Relaxed structures: Pnma Na2S5(011) on I4/mmm Na2HgO2(001)

1 cell of Na2S5(011) on 10 of Na2HgO2(001), with [100] along [2-10]; the film is strained by −1.1% and −3.3% in the plane and +1.9% along its normal. The learned potential PET-MAD placed the film on the substrate, for up to three pairs of terminations. DFT then relaxed up to 6 Å on each side of the interface, with the rest of the substrate held and the rest of the film rigid, and the same atoms of each slab alone.

The interface (30 Hg, 92 Na, 60 O and 80 S atoms), relaxed in r2SCAN+rVV10:
262
Lattice="3.349 6.698 0 -13.396 6.698 0 0 0 56" pbc="T T F"
Na -1.667 1.675 6.835
Na -8.365 5.024 6.835
Na -5.016 5.024 6.835
Na -1.667 5.024 6.835
Na 1.682 5.024 6.835
Na -11.714 8.373 6.835
Na -8.365 8.373 6.835
Na -5.016 8.373 6.835
Na -1.667 8.373 6.835
Na -8.365 11.722 6.835
O -6.688 3.348 7.155
O -3.339 3.348 7.155
O 0.01 3.348 7.155
O -13.386 6.697 7.155
O -10.037 6.697 7.155
O -6.688 6.697 7.155
O -3.339 6.697 7.155
O 0.01 6.697 7.155
O -10.037 10.046 7.155
O -6.688 10.046 7.155
Hg -6.691 3.352 9.148
Hg -3.342 3.352 9.148
Hg 0.007 3.351 9.148
Hg -13.39 6.7 9.148
Hg -10.041 6.7 9.148
Hg -6.691 6.7 9.148
Hg -3.342 6.7 9.148
Hg 0.007 6.7 9.148
Hg -10.041 10.05 9.148
Hg -6.691 10.05 9.148
O -3.351 3.348 11.13
O -0.002 3.348 11.13
O -10.05 6.697 11.13
O -6.7 6.697 11.13
O -3.351 6.697 11.13
O -0.002 6.697 11.13
O 3.346 6.697 11.13
O -10.05 10.046 11.13
O -6.7 10.046 11.13
O -3.352 10.046 11.13
Na -1.675 1.675 11.491
Na -8.373 5.024 11.491
Na -5.024 5.024 11.491
Na -1.675 5.024 11.491
Na 1.675 5.024 11.491
Na -11.722 8.373 11.491
Na -8.373 8.373 11.491
Na -5.024 8.373 11.491
Na -1.674 8.373 11.491
Na -8.373 11.722 11.491
Na 0 0 13.417
Na -6.698 3.349 13.417
Na -3.349 3.349 13.417
Na 0 3.349 13.417
Na -10.047 6.698 13.417
Na -6.698 6.698 13.417
Na -3.349 6.698 13.417
Na 0 6.698 13.417
Na -10.047 10.047 13.417
Na -6.698 10.047 13.417
O -1.675 1.675 13.787
O -8.373 5.024 13.787
O -5.024 5.024 13.787
O -1.675 5.024 13.787
O 1.675 5.024 13.787
O -11.722 8.373 13.787
O -8.373 8.373 13.787
O -5.024 8.373 13.787
O -1.674 8.373 13.787
O -8.373 11.722 13.787
Hg -1.675 1.675 15.782
Hg -8.373 5.024 15.782
Hg -5.024 5.024 15.782
Hg -1.675 5.024 15.782
Hg 1.675 5.024 15.782
Hg -11.722 8.373 15.782
Hg -8.373 8.373 15.782
Hg -5.024 8.373 15.782
Hg -1.674 8.373 15.782
Hg -8.373 11.722 15.782
O -1.675 1.675 17.777
O -8.373 5.024 17.777
O -5.024 5.024 17.777
O -1.675 5.024 17.777
O 1.675 5.024 17.777
O -11.722 8.373 17.777
O -8.373 8.373 17.777
O -5.024 8.373 17.777
O -1.674 8.373 17.777
O -8.373 11.722 17.777
Na 0 0 18.147
Na -6.698 3.349 18.147
Na -3.349 3.349 18.147
Na 0 3.349 18.147
Na -10.047 6.698 18.147
Na -6.698 6.698 18.147
Na -3.349 6.698 18.147
Na 0 6.698 18.147
Na -10.047 10.047 18.147
Na -6.698 10.047 18.147
Na -1.669 1.679 20.113
Na -8.381 5.026 20.07
Na -5.032 5.024 20.105
Na -1.674 5.023 20.103
Na 1.685 5.024 20.071
Na -11.71 8.376 20.076
Na -8.378 8.376 20.082
Na -5.036 8.376 20.069
Na -1.674 8.377 20.106
Na -8.368 11.722 20.071
O 0.001 0.006 20.43
O -0.004 3.357 20.423
O -10.049 6.698 20.432
O -3.347 6.694 20.404
O -6.699 10.049 20.433
O -3.345 10.043 20.421
O -6.698 6.693 20.467
O -0.001 6.705 20.45
O -10.045 10.056 20.47
O -3.352 3.356 20.782
Hg -6.685 3.349 22.394
Hg -0.002 3.381 22.396
Hg -10.037 6.694 22.412
Hg -6.732 6.688 22.446
Hg -3.373 6.657 22.373
Hg 0.007 6.726 22.425
Hg -6.715 10.056 22.411
Hg -10.021 13.375 22.404
Hg -10.035 10.063 22.453
Hg -3.356 3.357 22.768
O -6.666 3.336 24.373
O -0.022 3.394 24.377
O -3.385 6.626 24.351
O -10.031 6.703 24.384
O -6.737 6.686 24.429
O 0.011 6.759 24.41
O -6.704 10.039 24.386
O -10.05 10.065 24.433
O -10.019 13.379 24.381
Na -5.085 8.355 24.642
Na -1.581 1.643 24.67
Na -1.771 8.3 24.744
Na -11.685 8.374 24.701
O -3.345 3.346 24.797
Na -8.42 5.014 24.782
Na 1.706 5.031 24.757
Na -5.108 5.074 24.791
Na -1.616 5.096 24.761
Na -8.391 8.388 24.817
Na -8.33 11.727 24.924
Na -3.293 3.079 27.016
S -0.514 0.747 27.143
S -4.426 9.452 27.152
S -3.101 7.849 27.294
S -11.839 7.42 27.383
S -7.94 12.252 28.056
S -5.909 9.222 28.558
S -1.666 8.367 28.701
S -1.26 1.768 28.762
S -3.135 4.922 29.335
Na -10.333 11.39 29.359
Na -5.944 4.156 29.577
S -9.372 8.754 29.569
Na -9.116 5.981 29.871
Na -0.597 6.094 29.95
Na -4.077 7.434 30.099
Na -12.023 8.014 30.132
S 1.976 7.138 30.348
S -5.153 10.027 30.319
S -3.409 3.672 30.974
S 0.519 3.78 31.023
S -6.561 6.538 31.106
S -8.721 9.803 31.215
S 1.878 4.481 32.417
S -6.139 5 32.417
Na -1.327 2.271 32.547
S -11.911 6.329 32.465
S -2.582 8.25 32.457
S -4.078 4.849 32.551
Na -6.384 8.939 32.598
S -9.861 6.21 32.691
S -1.204 6.731 32.728
S -10.153 9.659 32.715
S -12.637 7.562 33.965
S -3.997 8.078 33.964
S -6.166 11.376 34.028
S 0.219 7.416 34.057
Na -3.984 3.192 35.047
S -1.18 3.891 34.961
S -7.515 7.901 34.98
Na -8.665 10.551 35.042
Na -7.079 5.149 35.297
Na 1.288 5.147 35.295
Na -2.153 6.446 35.548
Na -10.17 7.098 35.542
S -3.284 9.098 35.611
S -9.641 13.103 35.632
S -11.036 9.568 36.527
S -1.528 2.728 36.627
S -4.645 5.628 36.561
S -6.816 8.937 36.623
S -4.342 4.077 37.882
S -10.047 5.435 37.898
S -0.725 7.334 37.901
S -9.653 10.238 37.89
Na 0.535 1.336 38.011
Na -4.488 8.045 38.006
S -2.283 3.936 38.124
S -7.987 5.304 38.137
S 0.667 5.825 38.132
S -8.244 8.744 38.123
S -10.797 6.642 39.397
S -2.157 7.158 39.396
S 2.058 6.496 39.489
S -4.326 10.456 39.46
S 0.66 2.971 40.393
S -5.675 6.981 40.412
Na -2.144 2.272 40.478
Na -6.825 9.631 40.474
Na -5.24 4.229 40.729
Na -10.269 10.925 40.727
Na -0.313 5.526 40.98
Na -8.331 6.178 40.973
S -1.445 8.179 41.043
S -7.801 12.183 41.064
S -2.805 4.709 41.993
S -9.196 8.648 41.958
S 0.312 1.808 42.059
S -4.977 8.017 42.055
S -2.484 3.172 43.324
S -8.185 4.518 43.3
S 1.113 6.434 43.336
S -7.794 9.333 43.306
Na -11.012 7.102 43.45
Na -2.678 7.134 43.494
S -10.926 11.579 43.515
S -0.428 3.005 43.574
S -6.148 4.332 43.592
S -6.401 7.823 43.557
S -8.927 5.764 44.801
S -0.282 6.268 44.859
S -9.514 12.203 44.88
S -2.555 9.546 45.007
Na -0.202 1.277 45.948
S -10.865 8.633 45.892
Na -3.384 3.324 46.042
S -3.889 6.074 45.974
Na -5.109 8.744 45.988
Na -8.416 9.941 46.105
Na 1.569 4.5 46.29
Na -6.616 5.332 46.533
S 0.482 7.26 46.517
S -6.017 11.345 46.455
S -0.937 3.654 47.315
S -7.357 7.834 47.526
S -3.292 7.177 47.613
S -11.2 7.58 47.647
Na -0.958 6.022 48.455
S -0.549 2.365 48.896
S -6.046 8.414 48.978
S -11.891 8.905 49.055
S -4.656 6.928 49.184

The strained slab of Pnma Na2S5(011) alone (32 Na and 80 S atoms), relaxed in r2SCAN+rVV10:
112
Lattice="3.349 6.698 0 -13.396 6.698 0 0 0 35.84" pbc="T T F"
S -0.29 0.521 6.774
S -4.402 9.338 6.892
S -11.669 7.013 6.96
S -3.052 7.782 7.042
Na -3.195 2.976 7.416
S -0.914 1.78 8.331
S -5.885 9.098 8.294
S -7.982 12.307 8.424
S -1.757 8.257 8.604
Na -10.432 11.397 9.345
S -3.095 4.851 9.415
S -9.313 8.787 9.491
Na -5.957 4.07 9.59
Na -9.005 6.037 9.806
Na -0.578 6.082 9.877
Na -11.942 7.958 9.935
S 1.929 7.319 9.976
Na -4.118 7.405 9.975
S -5.218 9.993 10.052
S 0.555 3.779 10.914
S -3.443 3.611 11.046
S -6.542 6.525 11.063
S -8.7 9.846 11.137
S 1.893 4.496 12.325
Na -1.289 2.246 12.419
S -6.176 4.989 12.39
S -11.922 6.349 12.365
S -2.598 8.237 12.358
Na -6.368 8.974 12.475
S -4.124 4.83 12.581
S -9.871 6.226 12.6
S -1.211 6.724 12.637
S -10.136 9.679 12.633
S -12.647 7.571 13.871
S -4.007 8.087 13.869
S -6.176 11.384 13.934
S 0.209 7.425 13.962
S -1.19 3.9 14.867
S -7.525 7.91 14.885
Na -8.675 10.56 14.948
Na -3.994 3.201 14.952
Na -7.09 5.158 15.203
Na 1.278 5.156 15.201
Na -10.18 7.107 15.447
Na -2.163 6.455 15.453
S -3.294 9.107 15.517
S -9.651 13.112 15.538
S -11.046 9.577 16.432
S -1.538 2.737 16.533
S -4.655 5.637 16.467
S -6.827 8.946 16.529
S -4.352 4.086 17.787
S -10.057 5.444 17.803
S -0.735 7.343 17.806
S -9.663 10.247 17.796
Na 0.525 1.345 17.916
Na -4.498 8.053 17.912
S -2.293 3.945 18.03
S -7.997 5.313 18.043
S 0.657 5.834 18.038
S -8.254 8.753 18.028
S -10.807 6.651 19.303
S -2.167 7.167 19.301
S 2.048 6.505 19.394
S -4.337 10.465 19.366
S 0.65 2.98 20.299
S -5.686 6.99 20.317
Na -2.154 2.281 20.384
Na -6.835 9.64 20.379
Na -5.25 4.238 20.634
Na -10.279 10.934 20.633
Na -0.323 5.535 20.885
Na -8.341 6.187 20.879
S -1.455 8.188 20.949
S -7.812 12.192 20.969
S -2.815 4.718 21.899
S -9.206 8.657 21.864
S 0.301 1.817 21.965
S -4.987 8.026 21.96
S -2.494 3.181 23.229
S -8.195 4.527 23.206
S 1.103 6.443 23.241
S -7.804 9.341 23.211
Na -11.022 7.111 23.356
Na -2.688 7.143 23.4
S -10.936 11.588 23.421
S -0.438 3.014 23.48
S -6.158 4.341 23.498
S -6.411 7.832 23.463
S -8.937 5.773 24.707
S -0.293 6.277 24.765
S -9.524 12.212 24.785
S -2.565 9.555 24.913
S -10.875 8.642 25.797
Na -0.213 1.286 25.853
Na -3.395 3.333 25.948
S -3.899 6.083 25.88
Na -5.119 8.753 25.893
Na -8.426 9.95 26.01
Na 1.559 4.509 26.195
Na -6.626 5.341 26.439
S 0.472 7.269 26.422
S -6.027 11.354 26.36
S -0.947 3.662 27.22
S -7.367 7.843 27.432
S -3.302 7.186 27.519
S -11.211 7.589 27.552
Na -0.969 6.031 28.361
S -0.559 2.373 28.802
S -6.056 8.423 28.884
S -11.901 8.914 28.961
S -4.666 6.937 29.089
